Relaxed point defects in Nb3Sb (Pm-3n)

Each is one defect in a periodic cell, named by the atoms that it adds and removes. Nearby atoms may have rearranged, and its site needn't be the most stable one. Unless it was free, the lattice is the bulk crystal's, which may come from another functional.

One interstitial O atom (Nb12OSb4), relaxed in r2SCAN with the lattice free:
17
Lattice="-5.3124 0.0545 -5.328 5.3121 0.0552 -5.3282 0.0002 -5.3484 -5.2713" pbc="T T T"
O 0.072 -3.942 -13.547
Nb 0.072 -2.54 -12.012
Nb -2.586 -3.95 -10.708
Nb 2.73 -3.949 -10.708
Sb 0.072 -5.228 -10.644
Nb 0.072 -2.563 -9.338
Sb -2.537 -2.661 -8.038
Sb 2.681 -2.661 -8.038
Nb -1.286 -0.083 -7.982
Nb 1.43 -0.083 -7.982
Nb 0.072 -2.647 -6.679
Nb -2.593 -1.301 -5.36
Nb 2.737 -1.301 -5.36
Nb 0.072 -2.421 -4.081
Nb -1.25 0.002 -2.762
Nb 1.394 0.002 -2.762
Sb 0.072 -0.023 -0.174
